Relaxed crystal structures

Tl2VBr2Cl4 (Fmmm), relaxed in r2SCAN+rVV10:
{"group": "Fmmm", "cell": {"a": 9.274, "b": 10.024, "c": 10.219}, "sites": [["Tl", "8f", 0.25, 0.25, 0.25], ["V", "4a", 0, 0, 0], ["Br", "8i", 0, 0, 0.2455], ["Cl", "8g", 0.2427, 0, 0], ["Cl", "8h", 0, 0.2328, 0]]}

TlVCl3 (P63/mmc), relaxed in HSE06:
{"group": "P6_3/mmc", "cell": {"a": 7.106, "c": 6.024}, "sites": [["Tl", "2d", "1/3", "2/3", 0.75], ["V", "2a", 0, 0, 0], ["Cl", "6h", 0.16, 0.32, 0.25]]}

VCl3 (Pmmn), relaxed in r2SCAN+rVV10:
{"group": "Pmmn", "origin": 2, "cell": {"a": 5.857, "b": 10.526, "c": 6.064}, "sites": [["V", "4f", 0.006, 0.25, 0.2515], ["Cl", "2a", 0.25, 0.25, 0.5589], ["Cl", "4e", 0.25, 0.4055, 0.0991], ["Cl", "2b", 0.25, 0.75, 0.0503], ["Cl", "4e", 0.25, 0.5971, 0.5982]]}

TlV2Cl5 (P21/m), relaxed in r2SCAN+rVV10:
{"group": "P2_1/m", "cell": {"a": 10.24, "b": 5.903, "c": 6.965, "beta": 118.59}, "sites": [["Tl", "2e", 0.3919, 0.25, 0.6815], ["V", "4f", 0.1713, -0.0012, 0.0072], ["Cl", "2e", 0.056, 0.25, 0.1795], ["Cl", "2e", 0.3868, 0.25, 0.1827], ["Cl", "2e", 0.7081, 0.25, 0.1403], ["Cl", "2e", 0.0779, 0.25, 0.6946], ["Cl", "2e", 0.7268, 0.25, 0.6733]]}

TlVCl3 (Pnma), relaxed in r2SCAN+rVV10:
{"group": "Pnma", "cell": {"a": 5.891, "b": 6.886, "c": 11.878}, "sites": [["Tl", "4c", 0.2413, 0.25, 0.915], ["V", "4c", 0.0391, 0.25, 0.25], ["Cl", "4c", 0.2901, 0.25, 0.4157], ["Cl", "8d", 0.2897, 0.4975, 0.1666]]}
